Relaxed structures: Ga(010) on ZrO2(100) (polar orthorhombic hafnia structure)

The metal film is strained to fit the substrate, and the learned potential PET-MAD placed it. DFT then relaxed the substrate's upper half and the film's two nearest planes, with the rest of the film rigid.

The strained film alone (60 Ga atoms), relaxed in r2SCAN+rVV10:
60
Lattice="10.1227 0 0 0 10.1686 0 0 0 31.7915" pbc="T T F"
Ga 5.599 0.695 16.5
Ga 1.716 8.909 16.586
Ga 8.252 0.293 16.723
Ga 4.397 8.538 16.839
Ga 6.18 4.45 17.692
Ga 0.363 6.836 17.671
Ga 9.628 2.256 17.834
Ga 2.151 2.405 17.755
Ga 7.85 6.604 18.092
Ga 3.668 4.677 18.52
Ga 3.27 0.016 18.574
Ga 7.041 2.004 18.584
Ga 1.01 4.578 18.633
Ga 6.514 9.246 18.619
Ga 5.329 6.829 18.684
Ga 2.735 7.179 18.688
Ga 9.069 8.771 18.73
Ga 0.768 0.302 18.927
Ga 4.562 2.245 18.874
Ga 8.529 4.25 18.942
Ga 0.074 1.475 21.092
Ga 7.504 1.8 21.092
Ga 4.123 3.509 21.092
Ga 1.43 3.834 21.092
Ga 8.172 5.542 21.092
Ga 5.479 5.868 21.092
Ga 2.098 7.576 21.092
Ga 9.528 7.901 21.092
Ga 6.147 9.61 21.092
Ga 3.455 9.935 21.092
Ga 5.135 1.475 22.517
Ga 2.442 1.8 22.517
Ga 9.184 3.509 22.517
Ga 6.492 3.834 22.517
Ga 3.11 5.542 22.517
Ga 0.418 5.868 22.517
Ga 7.16 7.576 22.517
Ga 4.467 7.901 22.517
Ga 1.086 9.61 22.517
Ga 8.516 9.935 22.517
Ga 8.172 0.458 24.874
Ga 5.479 0.783 24.874
Ga 2.098 2.492 24.874
Ga 9.528 2.817 24.874
Ga 6.147 4.526 24.874
Ga 3.455 4.851 24.874
Ga 0.074 6.559 24.874
Ga 7.504 6.885 24.874
Ga 4.123 8.593 24.874
Ga 1.43 8.918 24.874
Ga 3.11 0.458 26.299
Ga 0.418 0.783 26.299
Ga 7.16 2.492 26.299
Ga 4.467 2.817 26.299
Ga 1.086 4.526 26.299
Ga 8.516 4.851 26.299
Ga 5.135 6.559 26.299
Ga 2.442 6.885 26.299
Ga 9.184 8.593 26.299
Ga 6.492 8.918 26.299

The substrate's slab alone (64 O and 32 Zr atoms), relaxed in r2SCAN+rVV10:
96
Lattice="10.1227 0 0 0 10.1686 0 0 0 31.7915" pbc="T T F"
O 0.03 1.287 5.5
O 5.091 1.287 5.5
O 0.03 6.371 5.5
O 5.091 6.371 5.5
O 2.501 4.002 5.714
O 7.562 4.002 5.714
O 2.501 9.087 5.714
O 7.562 9.087 5.714
Zr 1.214 2.564 6.45
Zr 6.276 2.564 6.45
Zr 1.214 7.648 6.45
Zr 6.276 7.648 6.45
Zr 3.838 0.098 6.616
Zr 8.9 0.098 6.616
Zr 3.838 5.182 6.616
Zr 8.9 5.182 6.616
O 2.753 1.661 7.29
O 7.814 1.661 7.29
O 2.753 6.746 7.29
O 7.814 6.746 7.29
O 0.113 3.856 7.591
O 5.174 3.856 7.591
O 0.113 8.94 7.591
O 5.174 8.94 7.591
O 0.116 1.322 8.09
O 5.177 1.322 8.09
O 0.116 6.406 8.09
O 5.177 6.406 8.09
O 2.794 4.3 8.458
O 7.855 4.3 8.458
O 2.794 9.384 8.458
O 7.855 9.384 8.458
Zr 3.843 2.582 9.055
Zr 8.905 2.582 9.055
Zr 3.843 7.666 9.055
Zr 8.905 7.666 9.055
Zr 1.164 0.035 9.337
Zr 6.225 0.035 9.337
Zr 1.164 5.119 9.337
Zr 6.225 5.119 9.337
O 2.177 1.831 9.902
O 7.238 1.831 9.902
O 2.177 6.916 9.902
O 7.238 6.916 9.902
O 4.868 3.813 10.425
O 9.93 3.813 10.425
O 4.868 8.898 10.425
O 9.93 8.898 10.425
O 4.868 1.271 10.615
O 9.93 1.271 10.615
O 4.868 6.356 10.615
O 9.93 6.356 10.615
O 2.193 4.337 11.105
O 7.254 4.337 11.105
O 2.193 9.421 11.105
O 7.254 9.421 11.105
Zr 1.165 2.571 11.699
Zr 6.226 2.571 11.699
Zr 1.165 7.655 11.699
Zr 6.226 7.655 11.699
Zr 3.84 0.028 11.976
Zr 8.902 0.028 11.976
Zr 3.84 5.112 11.976
Zr 8.902 5.112 11.976
O 2.784 1.733 12.58
O 7.846 1.733 12.58
O 2.784 6.817 12.58
O 7.846 6.817 12.58
O 0.116 3.861 12.944
O 5.177 3.861 12.944
O 0.116 8.946 12.944
O 5.177 8.946 12.944
O 0.109 1.308 13.447
O 5.17 1.308 13.447
O 0.109 6.393 13.447
O 5.17 6.393 13.447
O 2.746 4.185 13.733
O 7.807 4.185 13.733
O 2.746 9.27 13.733
O 7.807 9.27 13.733
Zr 3.837 2.631 14.419
Zr 8.898 2.631 14.419
Zr 3.837 7.715 14.419
Zr 8.898 7.715 14.419
Zr 1.214 0.013 14.58
Zr 6.275 0.013 14.58
Zr 1.214 5.098 14.58
Zr 6.275 5.098 14.58
O 2.502 1.447 15.32
O 7.564 1.447 15.32
O 2.502 6.532 15.32
O 7.564 6.532 15.32
O 0.027 3.823 15.531
O 5.089 3.823 15.531
O 0.027 8.908 15.531
O 5.089 8.908 15.531

The strained film alone (60 Ga atoms), relaxed in r2SCAN+rVV10:
60
Lattice="10.1227 0 0 0 10.1686 0 0 0 31.7915" pbc="T T F"
Ga 8.177 0.658 17.557
Ga 5.56 0.828 17.623
Ga 2.103 2.691 17.557
Ga 9.609 2.862 17.623
Ga 6.152 4.725 17.557
Ga 3.535 4.896 17.623
Ga 0.079 6.759 17.557
Ga 7.585 6.929 17.623
Ga 4.128 8.793 17.557
Ga 1.511 8.963 17.623
Ga 3.117 0.657 19.018
Ga 0.488 0.844 19.035
Ga 7.166 2.691 19.018
Ga 4.538 2.877 19.035
Ga 1.093 4.724 19.018
Ga 8.587 4.911 19.035
Ga 5.142 6.758 19.018
Ga 2.513 6.945 19.035
Ga 9.191 8.792 19.018
Ga 6.562 8.979 19.035
Ga 0.115 1.61 21.417
Ga 7.545 1.935 21.417
Ga 4.164 3.643 21.417
Ga 1.471 3.969 21.417
Ga 8.213 5.677 21.417
Ga 5.52 6.002 21.417
Ga 2.139 7.711 21.417
Ga 9.569 8.036 21.417
Ga 6.188 9.745 21.417
Ga 3.496 10.07 21.417
Ga 5.176 1.61 22.842
Ga 2.483 1.935 22.842
Ga 9.225 3.643 22.842
Ga 6.532 3.969 22.842
Ga 3.151 5.677 22.842
Ga 0.459 6.002 22.842
Ga 7.2 7.711 22.842
Ga 4.508 8.036 22.842
Ga 1.127 9.745 22.842
Ga 8.557 10.07 22.842
Ga 8.213 0.593 25.199
Ga 5.52 0.918 25.199
Ga 2.139 2.626 25.199
Ga 9.569 2.952 25.199
Ga 6.188 4.66 25.199
Ga 3.496 4.985 25.199
Ga 0.115 6.694 25.199
Ga 7.545 7.019 25.199
Ga 4.164 8.728 25.199
Ga 1.471 9.053 25.199
Ga 3.151 0.593 26.624
Ga 0.459 0.918 26.624
Ga 7.2 2.626 26.624
Ga 4.508 2.952 26.624
Ga 1.127 4.66 26.624
Ga 8.557 4.985 26.624
Ga 5.176 6.694 26.624
Ga 2.483 7.019 26.624
Ga 9.225 8.728 26.624
Ga 6.532 9.053 26.624
